Relaxed structures: R-3m MoB2(10-11) on P4/nmm InBi(001)

6 cells of MoB2(10-11) on 5 of InBi(001), with [01-1-1] along [110]; the film is strained by −2.4% and −4.3% in the plane and +1.7% along its normal. The learned potential PET-MAD placed the film on the substrate, for up to three pairs of terminations. DFT then relaxed up to 6 Å on each side of the interface, with the rest of the substrate held and the rest of the film rigid, and the same atoms of each slab alone.

The interface (120 B, 30 Bi, 30 In and 60 Mo atoms), relaxed in r2SCAN+rVV10:
240
Lattice="4.8673 4.8673 0 -14.602 9.7347 0 0 0 43.2" pbc="T T F"
Bi 0.013 2.441 7.446
Bi -9.722 7.308 7.446
Bi -4.854 7.308 7.446
Bi 0.013 7.308 7.446
Bi -9.721 12.176 7.446
In 0.003 0.005 9.236
In -2.421 2.437 9.233
In -4.865 4.872 9.236
In 0.003 4.872 9.236
In -7.288 7.305 9.233
In -2.421 7.305 9.233
In -9.732 9.74 9.236
In -4.865 9.74 9.236
In -12.155 12.172 9.233
In -7.288 12.172 9.233
Bi -7.302 4.871 11.118
Bi -2.435 4.871 11.118
Bi 2.433 4.871 11.118
Bi -12.169 9.739 11.118
Bi -7.302 9.739 11.118
Bi 0 2.434 12.442
Bi -9.735 7.301 12.442
Bi -4.867 7.301 12.442
Bi 0 7.301 12.442
Bi -9.735 12.168 12.442
In 0 0 14.339
In -2.434 2.434 14.339
In 2.434 2.434 14.339
In -4.867 4.867 14.339
In 0 4.867 14.339
In -7.301 7.301 14.339
In -2.434 7.301 14.339
In -9.735 9.735 14.339
In -4.867 9.735 14.339
In -7.301 12.168 14.339
Bi -7.301 4.867 16.236
Bi -2.434 4.867 16.236
Bi 2.434 4.867 16.236
Bi -12.168 9.735 16.236
Bi -7.301 9.735 16.236
In 2.431 2.459 18.13
In -4.792 4.634 18.377
In -9.771 9.443 18.357
Bi -4.962 7.95 18.485
In -7.701 6.834 18.59
Bi -0.463 3.339 18.692
Bi -9.088 12.571 18.709
Bi 0.64 6.261 18.794
Bi -5.789 11.155 18.8
Bi -6.964 4.695 20.958
In 2.586 5.835 21.048
In -14.029 9.544 21.04
Bi 2.411 2.854 21.303
In -4.625 7.891 21.342
In -0.438 6.822 21.449
In -7.364 11.606 21.389
Bi -3.406 4.886 21.496
In -0.62 3.31 21.643
Bi -7.965 7.835 21.577
Bi -10.665 9.694 21.557
B 3.203 3.98 23.419
B 0.76 5.601 23.394
B -6.529 10.478 23.383
B -8.954 12.083 23.385
Mo -0.515 0.918 23.499
Mo -2.964 2.532 23.478
Mo -5.392 4.13 23.496
Mo -7.808 5.773 23.526
B -1.681 7.208 23.473
Mo -10.241 7.408 23.526
B -4.112 8.832 23.456
Mo -12.663 8.993 23.518
Mo 1.123 3.438 23.939
Mo -1.319 5.08 23.889
Mo -3.768 6.67 23.921
Mo -6.18 8.304 23.906
Mo -8.616 9.948 23.878
Mo -11.06 11.559 23.904
B -5.016 10.137 24.139
B -9.872 13.371 24.136
B 2.285 5.265 24.154
B -0.136 6.885 24.229
B -2.591 8.495 24.169
B -7.441 11.754 24.219
B -0.977 2.897 24.441
B -5.844 6.141 24.428
B -13.142 11.006 24.413
B -3.414 4.518 24.456
B -8.264 7.773 24.468
B -10.697 9.396 24.477
B 0.189 1.996 25.349
B -2.243 3.629 25.358
B -4.687 5.244 25.367
B -7.104 6.875 25.367
B -9.534 8.504 25.374
B -11.98 10.124 25.364
B 1.817 4.533 25.813
B -0.617 6.146 25.833
B -3.052 7.768 25.822
B -5.49 9.404 25.809
B -7.918 11.015 25.82
B -10.346 12.639 25.8
Mo -1.897 1.473 26.068
Mo -4.328 3.092 26.085
Mo -6.767 4.712 26.078
Mo -9.2 6.338 26.074
Mo -11.632 7.962 26.084
Mo -14.066 9.585 26.066
Mo 2.152 2.349 26.456
Mo -0.284 3.973 26.458
Mo -2.718 5.591 26.466
Mo -5.151 7.217 26.463
Mo -7.58 8.842 26.469
Mo -10.014 10.462 26.465
B 3.309 4.152 26.783
B 0.876 5.771 26.795
B -1.563 7.396 26.794
B -4 9.022 26.787
B -6.428 10.642 26.793
B -8.863 12.267 26.789
B 0.058 1.803 27.13
B -2.375 3.425 27.136
B -4.814 5.049 27.137
B -7.245 6.669 27.136
B -9.676 8.295 27.141
B -12.114 9.919 27.136
B -1.195 2.559 28.026
B -3.63 4.184 28.031
B -6.065 5.805 28.03
B -8.497 7.426 28.027
B -10.931 9.051 28.032
B -13.365 10.674 28.025
B 2.854 3.456 28.427
B 0.42 5.078 28.427
B -2.013 6.701 28.427
B -4.447 8.323 28.427
B -6.881 9.945 28.427
B -9.315 11.568 28.427
Mo 4.008 5.255 28.719
Mo 1.574 6.878 28.719
Mo -0.86 8.5 28.719
Mo -3.293 10.122 28.719
Mo -5.727 11.745 28.719
Mo -8.161 13.367 28.719
Mo 0.764 2.903 29.112
Mo -1.67 4.526 29.112
Mo -4.104 6.148 29.112
Mo -6.537 7.771 29.112
Mo -8.971 9.393 29.112
Mo -11.405 11.015 29.112
B 1.918 4.702 29.404
B -0.515 6.324 29.404
B -2.949 7.947 29.404
B -5.383 9.569 29.404
B -7.816 11.191 29.404
B -10.25 12.814 29.404
B -1.336 2.349 29.789
B -3.769 3.971 29.789
B -6.203 5.594 29.789
B -8.637 7.216 29.789
B -11.07 8.839 29.789
B -13.504 10.461 29.789
B -0.152 1.487 30.667
B -2.586 3.11 30.667
B -5.019 4.732 30.667
B -7.453 6.354 30.667
B -9.887 7.977 30.667
B -12.321 9.599 30.667
B 1.461 3.997 31.045
B -0.973 5.619 31.045
B -3.406 7.241 31.045
B -5.84 8.864 31.045
B -8.274 10.486 31.045
B -10.707 12.109 31.045
Mo 2.617 5.804 31.359
Mo 0.184 7.427 31.359
Mo -2.25 9.049 31.359
Mo -4.684 10.672 31.359
Mo -7.117 12.294 31.359
Mo -9.551 13.916 31.359
Mo 1.805 1.825 31.706
Mo -0.628 3.447 31.706
Mo -3.062 5.069 31.706
Mo -5.496 6.692 31.706
Mo -7.929 8.314 31.706
Mo -10.363 9.937 31.706
B 2.953 3.624 32.004
B 0.52 5.247 32.004
B -1.914 6.869 32.004
B -4.348 8.492 32.004
B -6.781 10.114 32.004
B -9.215 11.736 32.004
B -0.289 1.282 32.424
B -2.723 2.905 32.424
B -5.156 4.527 32.424
B -7.59 6.15 32.424
B -10.024 7.772 32.424
B -12.457 9.395 32.424
B -1.54 2.041 33.313
B -3.973 3.663 33.313
B -6.407 5.286 33.313
B -8.841 6.908 33.313
B -11.274 8.531 33.313
B -13.708 10.153 33.313
B 2.496 2.912 33.721
B 0.063 4.534 33.721
B -2.371 6.157 33.721
B -4.805 7.779 33.721
B -7.238 9.402 33.721
B -9.672 11.024 33.721
Mo 3.678 4.755 33.958
Mo 1.244 6.377 33.958
Mo -1.189 8 33.958
Mo -3.623 9.622 33.958
Mo -6.057 11.245 33.958
Mo -8.49 12.867 33.958
Mo 0.413 2.367 34.271
Mo -2.021 3.99 34.271
B 1.596 4.212 34.283
Mo -4.455 5.612 34.271
B -0.837 5.834 34.283
Mo -6.888 7.234 34.271
B -3.271 7.457 34.283
Mo -9.322 8.857 34.271
B -5.705 9.079 34.283
Mo -11.755 10.479 34.271
B -8.138 10.701 34.283
B -10.572 12.324 34.283
B -1.648 1.877 35.242
B -4.082 3.5 35.242
B -6.515 5.122 35.242
B -8.949 6.745 35.242
B -11.383 8.367 35.242
B -13.816 9.99 35.242
B -0.469 1.005 35.802
B -2.903 2.628 35.802
B -5.337 4.25 35.802
B -7.771 5.873 35.802
B -10.204 7.495 35.802
B -12.638 9.118 35.802

The strained slab of R-3m MoB2(10-11) alone (120 B and 60 Mo atoms), relaxed in r2SCAN+rVV10:
180
Lattice="4.8673 4.8673 0 -14.602 9.7347 0 0 0 25.6" pbc="T T F"
B 3.211 3.969 6.569
B 0.777 5.591 6.569
B -1.657 7.214 6.569
B -4.09 8.836 6.569
B -6.524 10.459 6.569
B -8.958 12.081 6.569
Mo -0.496 0.904 6.726
Mo -2.929 2.527 6.726
Mo -5.363 4.149 6.726
Mo -7.797 5.772 6.726
Mo -10.23 7.394 6.726
Mo -12.664 9.017 6.726
Mo 1.145 3.47 7.115
Mo -1.289 5.092 7.115
Mo -3.723 6.715 7.115
Mo -6.156 8.337 7.115
Mo -8.59 9.96 7.115
Mo -11.024 11.582 7.115
B 2.311 5.273 7.258
B -0.122 6.895 7.258
B -2.556 8.518 7.258
B -4.99 10.14 7.258
B -7.423 11.763 7.258
B -9.857 13.385 7.258
B -0.946 2.918 7.551
B -3.38 4.54 7.551
B -5.814 6.163 7.551
B -8.247 7.785 7.551
B -10.681 9.408 7.551
B -13.115 11.03 7.551
B 0.206 2.007 8.505
B -2.228 3.629 8.505
B -4.662 5.252 8.505
B -7.095 6.874 8.505
B -9.529 8.496 8.505
B -11.963 10.119 8.505
B 1.83 4.53 8.959
B -0.604 6.152 8.959
B -3.037 7.775 8.959
B -5.471 9.397 8.959
B -7.905 11.02 8.959
B -10.338 12.642 8.959
Mo -1.886 1.468 9.223
Mo -4.32 3.09 9.223
Mo -6.753 4.713 9.223
Mo -9.187 6.335 9.223
Mo -11.621 7.958 9.223
Mo -14.054 9.58 9.223
Mo 2.164 2.347 9.63
Mo -0.27 3.97 9.63
Mo -2.703 5.592 9.63
Mo -5.137 7.215 9.63
Mo -7.571 8.837 9.63
Mo -10.004 10.46 9.63
B 3.318 4.149 9.945
B 0.884 5.771 9.945
B -1.55 7.394 9.945
B -3.983 9.016 9.945
B -6.417 10.639 9.945
B -8.851 12.261 9.945
B 0.069 1.804 10.284
B -2.365 3.427 10.284
B -4.798 5.049 10.284
B -7.232 6.672 10.284
B -9.666 8.294 10.284
B -12.099 9.917 10.284
B -1.192 2.55 11.174
B -3.626 4.173 11.174
B -6.059 5.795 11.174
B -8.493 7.418 11.174
B -10.927 9.04 11.174
B -13.36 10.663 11.174
B 2.86 3.451 11.582
B 0.426 5.073 11.582
B -2.008 6.696 11.582
B -4.441 8.318 11.582
B -6.875 9.94 11.582
B -9.309 11.563 11.582
Mo 4.014 5.25 11.874
Mo 1.58 6.872 11.874
Mo -0.854 8.495 11.874
Mo -3.287 10.117 11.874
Mo -5.721 11.74 11.874
Mo -8.155 13.362 11.874
Mo 0.77 2.898 12.267
Mo -1.664 4.521 12.267
Mo -4.098 6.143 12.267
Mo -6.531 7.765 12.267
Mo -8.965 9.388 12.267
Mo -11.399 11.01 12.267
B 1.924 4.697 12.559
B -0.51 6.319 12.559
B -2.943 7.942 12.559
B -5.377 9.564 12.559
B -7.811 11.186 12.559
B -10.244 12.809 12.559
B -1.33 2.344 12.944
B -3.763 3.966 12.944
B -6.197 5.589 12.944
B -8.631 7.211 12.944
B -11.064 8.834 12.944
B -13.498 10.456 12.944
B -0.146 1.482 13.822
B -2.58 3.104 13.822
B -5.014 4.727 13.822
B -7.447 6.349 13.822
B -9.881 7.972 13.822
B -12.315 9.594 13.822
B 1.467 3.992 14.2
B -0.967 5.614 14.2
B -3.401 7.236 14.2
B -5.834 8.859 14.2
B -8.268 10.481 14.2
B -10.702 12.104 14.2
Mo 2.623 5.799 14.515
Mo 0.19 7.421 14.515
Mo -2.244 9.044 14.515
Mo -4.678 10.666 14.515
Mo -7.111 12.289 14.515
Mo -9.545 13.911 14.515
Mo 1.811 1.819 14.861
Mo -0.623 3.442 14.861
Mo -3.056 5.064 14.861
Mo -5.49 6.687 14.861
Mo -7.924 8.309 14.861
Mo -10.357 9.932 14.861
B 2.959 3.619 15.159
B 0.526 5.242 15.159
B -1.908 6.864 15.159
B -4.342 8.486 15.159
B -6.776 10.109 15.159
B -9.209 11.731 15.159
B -0.283 1.277 15.579
B -2.717 2.9 15.579
B -5.15 4.522 15.579
B -7.584 6.145 15.579
B -10.018 7.767 15.579
B -12.451 9.39 15.579
B -1.534 2.036 16.468
B -3.967 3.658 16.468
B -6.401 5.281 16.468
B -8.835 6.903 16.468
B -11.268 8.526 16.468
B -13.702 10.148 16.468
B 2.502 2.907 16.877
B 0.069 4.529 16.877
B -2.365 6.152 16.877
B -4.799 7.774 16.877
B -7.232 9.396 16.877
B -9.666 11.019 16.877
Mo 3.684 4.75 17.113
Mo 1.25 6.372 17.113
Mo -1.183 7.995 17.113
Mo -3.617 9.617 17.113
Mo -6.051 11.24 17.113
Mo -8.484 12.862 17.113
Mo 0.419 2.362 17.426
Mo -2.015 3.984 17.426
B 1.602 4.207 17.438
Mo -4.449 5.607 17.426
B -0.831 5.829 17.438
Mo -6.882 7.229 17.426
B -3.265 7.451 17.438
Mo -9.316 8.852 17.426
B -5.699 9.074 17.438
Mo -11.75 10.474 17.426
B -8.132 10.696 17.438
B -10.566 12.319 17.438
B -1.642 1.872 18.397
B -4.076 3.495 18.397
B -6.509 5.117 18.397
B -8.943 6.74 18.397
B -11.377 8.362 18.397
B -13.81 9.985 18.397
B -0.464 1 18.957
B -2.897 2.623 18.957
B -5.331 4.245 18.957
B -7.765 5.868 18.957
B -10.198 7.49 18.957
B -12.632 9.113 18.957

The interface (120 B, 30 Bi, 30 In and 60 Mo atoms), relaxed in r2SCAN+rVV10:
240
Lattice="4.8673 4.8673 0 -14.602 9.7347 0 0 0 43.2" pbc="T T F"
Bi 0.013 2.441 7.581
Bi -9.722 7.308 7.581
Bi -4.854 7.308 7.581
Bi 0.013 7.308 7.581
Bi -9.721 12.176 7.581
In 0.003 0.005 9.37
In -2.421 2.437 9.367
In -4.865 4.872 9.37
In 0.003 4.872 9.37
In -7.288 7.305 9.367
In -2.421 7.305 9.367
In -9.732 9.74 9.37
In -4.865 9.74 9.37
In -12.155 12.172 9.367
In -7.288 12.172 9.367
Bi -7.302 4.871 11.252
Bi -2.435 4.871 11.252
Bi 2.433 4.871 11.252
Bi -12.169 9.739 11.252
Bi -7.302 9.739 11.252
Bi 0 2.434 12.577
Bi -9.735 7.301 12.577
Bi -4.867 7.301 12.577
Bi 0 7.301 12.577
Bi -9.735 12.168 12.577
In 0 0 14.474
In -2.434 2.434 14.474
In 2.434 2.434 14.474
In -4.867 4.867 14.474
In 0 4.867 14.474
In -7.301 7.301 14.474
In -2.434 7.301 14.474
In -9.735 9.735 14.474
In -4.867 9.735 14.474
In -7.301 12.168 14.474
Bi -7.301 4.867 16.371
Bi -2.434 4.867 16.371
Bi 2.434 4.867 16.371
Bi -12.168 9.735 16.371
Bi -7.301 9.735 16.371
Bi -9.569 12.191 17.711
In -0.084 4.641 18.211
Bi 0.095 7.578 18.377
Bi 0.659 1.904 18.641
Bi -5.196 6.651 18.837
Bi -8.574 7.032 18.851
In -5.705 9.626 19.09
In -10.012 9.689 19.166
In -2.15 1.577 19.42
In -7.289 12.674 19.573
In 3.012 3.485 19.722
In -2.232 6.66 20.007
Bi -7.735 10.339 21.55
Bi -3.016 4.191 21.585
In -5.774 5.828 21.613
In -11.029 11.14 21.603
In -8.722 7.134 21.792
Bi 0.961 5.411 21.931
Bi -3.746 8.658 21.873
Bi -13.894 9.297 22.036
B 0.078 3.867 23.42
B -2.293 5.581 23.433
B -4.757 7.18 23.411
B -7.208 8.777 23.407
B -9.615 10.383 23.427
B -12.128 12.092 23.478
B 1.737 6.47 23.985
B -3.131 9.717 24.045
B -5.553 11.355 24.015
B -8.024 12.99 24.036
B 4.177 4.852 24.069
B -0.692 8.102 24.108
Mo 0.478 1.796 24.235
Mo -1.952 3.451 24.209
Mo -4.389 5.052 24.179
Mo -6.836 6.699 24.179
Mo -9.276 8.292 24.247
Mo -11.725 9.95 24.176
Mo 2.052 4.296 24.525
Mo -0.365 5.929 24.53
Mo -2.775 7.539 24.504
Mo -5.227 9.164 24.503
Mo -7.665 10.763 24.486
Mo -10.101 12.426 24.469
B -1.637 1.252 24.786
B -4.034 2.867 24.807
B -6.486 4.514 24.815
B -8.921 6.115 24.831
B -11.373 7.74 24.759
B -13.797 9.366 24.927
B -0.007 3.772 25.183
B -2.445 5.387 25.183
B -4.876 7.008 25.156
B -7.313 8.635 25.184
B -9.751 10.267 25.181
B -12.175 11.883 25.21
B 1.162 2.898 26.094
B -1.274 4.511 26.075
B -3.707 6.134 26.068
B -6.135 7.754 26.066
B -8.561 9.401 26.085
B -11.003 11.005 26.083
B 2.782 5.399 26.464
B 0.345 7.026 26.468
B -2.084 8.646 26.474
B -4.525 10.268 26.465
B -6.954 11.894 26.455
B -9.397 13.507 26.506
Mo -10.669 8.832 26.744
Mo -0.934 2.341 26.76
Mo -3.365 3.962 26.765
Mo -5.803 5.59 26.762
Mo -8.236 7.211 26.761
Mo -13.109 10.457 26.78
Mo 0.683 4.85 27.144
Mo -4.183 8.091 27.131
Mo -6.614 9.713 27.142
Mo -9.051 11.335 27.147
Mo 3.118 3.22 27.156
Mo -1.75 6.466 27.15
B -5.466 11.516 27.448
B 4.262 5.026 27.465
B 1.837 6.648 27.452
B -0.596 8.269 27.456
B -3.032 9.893 27.453
B -7.893 13.135 27.459
B 1.017 2.68 27.838
B -1.411 4.301 27.833
B -3.846 5.925 27.828
B -6.278 7.546 27.828
B -8.715 9.165 27.831
B -11.146 10.787 27.834
B -0.229 3.439 28.717
B -2.663 5.061 28.717
B -5.097 6.684 28.717
B -7.53 8.306 28.717
B -9.964 9.929 28.717
B -12.398 11.551 28.717
B 3.818 4.328 29.101
B 1.385 5.951 29.101
B -1.049 7.573 29.101
B -3.483 9.195 29.101
B -5.916 10.818 29.101
B -8.35 12.44 29.101
Mo 0.105 1.26 29.393
Mo -2.329 2.883 29.393
Mo -4.763 4.505 29.393
Mo -7.196 6.128 29.393
Mo -9.63 7.75 29.393
Mo -12.064 9.372 29.393
Mo 1.728 3.776 29.786
Mo -0.706 5.398 29.786
Mo -3.139 7.021 29.786
Mo -5.573 8.643 29.786
Mo -8.007 10.265 29.786
Mo -10.44 11.888 29.786
B 2.882 5.574 30.077
B 0.449 7.197 30.077
B -1.985 8.819 30.077
B -4.419 10.441 30.077
B -6.852 12.064 30.077
B -9.286 13.686 30.077
B -0.371 3.221 30.462
B -2.805 4.844 30.462
B -5.239 6.466 30.462
B -7.672 8.089 30.462
B -10.106 9.711 30.462
B -12.54 11.334 30.462
B 0.813 2.361 31.337
B -1.62 3.984 31.337
B -4.054 5.606 31.337
B -6.488 7.229 31.337
B -8.921 8.851 31.337
B -11.355 10.473 31.337
B 2.425 4.867 31.732
B -0.009 6.489 31.732
B -2.442 8.112 31.732
B -4.876 9.734 31.732
B -7.31 11.357 31.732
B -9.743 12.979 31.732
Mo -1.291 1.802 32.021
Mo -3.725 3.425 32.021
Mo -6.159 5.047 32.021
Mo -8.592 6.67 32.021
Mo -11.026 8.292 32.021
Mo -13.46 9.915 32.021
Mo 0.336 4.319 32.391
Mo -2.098 5.941 32.391
Mo -4.531 7.564 32.391
Mo -6.965 9.186 32.391
Mo -9.399 10.808 32.391
Mo -11.832 12.431 32.391
B 3.919 4.498 32.705
B 1.485 6.121 32.705
B -0.948 7.743 32.705
B -3.382 9.366 32.705
B -5.816 10.988 32.705
B -8.249 12.611 32.705
B 0.667 2.143 33.071
B -1.767 3.765 33.071
B -4.2 5.388 33.071
B -6.634 7.01 33.071
B -9.068 8.633 33.071
B -11.501 10.255 33.071
B -0.591 2.891 33.936
B -3.024 4.513 33.936
B -5.458 6.136 33.936
B -7.892 7.758 33.936
B -10.325 9.381 33.936
B -12.759 11.003 33.936
B 3.451 3.771 34.445
B 1.017 5.394 34.445
B -1.416 7.016 34.445
B -3.85 8.639 34.445
B -6.284 10.261 34.445
B -8.717 11.883 34.445
Mo -0.224 0.759 34.644
Mo -2.658 2.381 34.644
Mo -5.091 4.004 34.644
Mo -7.525 5.626 34.644
Mo -9.959 7.248 34.644
Mo -12.393 8.871 34.644
Mo 1.343 3.193 34.938
Mo -1.091 4.816 34.938
Mo -3.525 6.438 34.938
Mo -5.958 8.061 34.938
Mo -8.392 9.683 34.938
Mo -10.826 11.306 34.938
B 2.543 5.058 34.999
B 0.11 6.68 34.999
B -2.324 8.302 34.999
B -4.758 9.925 34.999
B -7.191 11.547 34.999
B -9.625 13.17 34.999
B -0.683 2.757 35.663
B -3.117 4.38 35.663
B -5.551 6.002 35.663
B -7.984 7.625 35.663
B -10.418 9.247 35.663
B -12.852 10.87 35.663

The strained slab of R-3m MoB2(10-11) alone (120 B and 60 Mo atoms), relaxed in r2SCAN+rVV10:
180
Lattice="4.8673 4.8673 0 -14.602 9.7347 0 0 0 25.6" pbc="T T F"
B 0.111 3.912 6.683
B -2.322 5.535 6.683
B -4.756 7.157 6.683
B -7.19 8.779 6.683
B -9.623 10.402 6.683
B -12.057 12.024 6.683
B 4.189 4.853 7.305
B 1.756 6.476 7.305
B -0.678 8.098 7.305
B -3.112 9.721 7.305
B -5.545 11.343 7.305
B -7.979 12.966 7.305
Mo 0.505 1.836 7.39
Mo -1.929 3.458 7.39
Mo -4.363 5.081 7.39
Mo -6.796 6.703 7.39
Mo -9.23 8.326 7.39
Mo -11.664 9.948 7.39
Mo 2.088 4.284 7.703
Mo -0.346 5.906 7.703
Mo -2.779 7.529 7.703
Mo -5.213 9.151 7.703
Mo -7.647 10.774 7.703
Mo -10.08 12.396 7.703
B -1.593 1.264 7.977
B -4.027 2.886 7.977
B -6.46 4.508 7.977
B -8.894 6.131 7.977
B -11.328 7.753 7.977
B -13.761 9.376 7.977
B 0.01 3.764 8.415
B -2.424 5.387 8.415
B -4.858 7.009 8.415
B -7.291 8.632 8.415
B -9.725 10.254 8.415
B -12.159 11.876 8.415
B 1.175 2.876 9.279
B -1.258 4.498 9.279
B -3.692 6.121 9.279
B -6.125 7.743 9.279
B -8.559 9.365 9.279
B -10.993 10.988 9.279
B 2.805 5.406 9.676
B 0.371 7.029 9.676
B -2.062 8.651 9.676
B -4.496 10.274 9.676
B -6.93 11.896 9.676
B -9.364 13.518 9.676
Mo -0.914 2.341 9.994
Mo -3.348 3.963 9.994
Mo -5.782 5.585 9.994
Mo -8.215 7.208 9.994
Mo -10.649 8.83 9.994
Mo -13.083 10.453 9.994
Mo 3.142 3.225 10.348
Mo 0.708 4.848 10.348
Mo -1.725 6.47 10.348
Mo -4.159 8.093 10.348
Mo -6.593 9.715 10.348
Mo -9.026 11.338 10.348
B 4.29 5.025 10.663
B 1.857 6.647 10.663
B -0.577 8.27 10.663
B -3.011 9.892 10.663
B -5.444 11.515 10.663
B -7.878 13.137 10.663
B 1.045 2.681 11.045
B -1.388 4.303 11.045
B -3.822 5.926 11.045
B -6.256 7.548 11.045
B -8.689 9.171 11.045
B -11.123 10.793 11.045
B -0.207 3.439 11.928
B -2.64 5.062 11.928
B -5.074 6.684 11.928
B -7.508 8.307 11.928
B -9.941 9.929 11.928
B -12.375 11.552 11.928
B 3.841 4.329 12.311
B 1.407 5.951 12.311
B -1.026 7.573 12.311
B -3.46 9.196 12.311
B -5.894 10.818 12.311
B -8.327 12.441 12.311
Mo 0.127 1.26 12.604
Mo -2.306 2.883 12.604
Mo -4.74 4.505 12.604
Mo -7.174 6.128 12.604
Mo -9.607 7.75 12.604
Mo -12.041 9.373 12.604
Mo 1.751 3.776 12.997
Mo -0.683 5.398 12.997
Mo -3.116 7.021 12.997
Mo -5.55 8.643 12.997
Mo -7.984 10.266 12.997
Mo -10.418 11.888 12.997
B 2.905 5.575 13.288
B 0.472 7.197 13.288
B -1.962 8.819 13.288
B -4.396 10.442 13.288
B -6.829 12.064 13.288
B -9.263 13.687 13.288
B -0.348 3.221 13.673
B -2.782 4.844 13.673
B -5.216 6.466 13.673
B -7.649 8.089 13.673
B -10.083 9.711 13.673
B -12.517 11.334 13.673
B 0.836 2.361 14.548
B -1.598 3.984 14.548
B -4.031 5.606 14.548
B -6.465 7.229 14.548
B -8.899 8.851 14.548
B -11.332 10.474 14.548
B 2.448 4.867 14.942
B 0.014 6.49 14.942
B -2.419 8.112 14.942
B -4.853 9.735 14.942
B -7.287 11.357 14.942
B -9.72 12.979 14.942
Mo -1.268 1.803 15.231
Mo -3.702 3.425 15.231
Mo -6.136 5.047 15.231
Mo -8.569 6.67 15.231
Mo -11.003 8.292 15.231
Mo -13.437 9.915 15.231
Mo 0.359 4.319 15.602
Mo -2.075 5.941 15.602
Mo -4.508 7.564 15.602
Mo -6.942 9.186 15.602
Mo -9.376 10.809 15.602
Mo -11.809 12.431 15.602
B 3.942 4.499 15.915
B 1.508 6.121 15.915
B -0.925 7.744 15.915
B -3.359 9.366 15.915
B -5.793 10.989 15.915
B -8.226 12.611 15.915
B 0.69 2.143 16.282
B -1.744 3.766 16.282
B -4.177 5.388 16.282
B -6.611 7.011 16.282
B -9.045 8.633 16.282
B -11.478 10.255 16.282
B -0.568 2.891 17.147
B -3.001 4.514 17.147
B -5.435 6.136 17.147
B -7.869 7.759 17.147
B -10.302 9.381 17.147
B -12.736 11.004 17.147
B 3.474 3.771 17.655
B 1.04 5.394 17.655
B -1.393 7.016 17.655
B -3.827 8.639 17.655
B -6.261 10.261 17.655
B -8.694 11.884 17.655
Mo -0.201 0.759 17.855
Mo -2.635 2.381 17.855
Mo -5.069 4.004 17.855
Mo -7.502 5.626 17.855
Mo -9.936 7.249 17.855
Mo -12.37 8.871 17.855
Mo 1.366 3.194 18.148
Mo -1.068 4.816 18.148
Mo -3.502 6.439 18.148
Mo -5.935 8.061 18.148
Mo -8.369 9.684 18.148
Mo -10.803 11.306 18.148
B 2.566 5.058 18.21
B 0.133 6.68 18.21
B -2.301 8.303 18.21
B -4.735 9.925 18.21
B -7.168 11.548 18.21
B -9.602 13.17 18.21
B -0.66 2.758 18.874
B -3.094 4.38 18.874
B -5.528 6.003 18.874
B -7.961 7.625 18.874
B -10.395 9.248 18.874
B -12.829 10.87 18.874
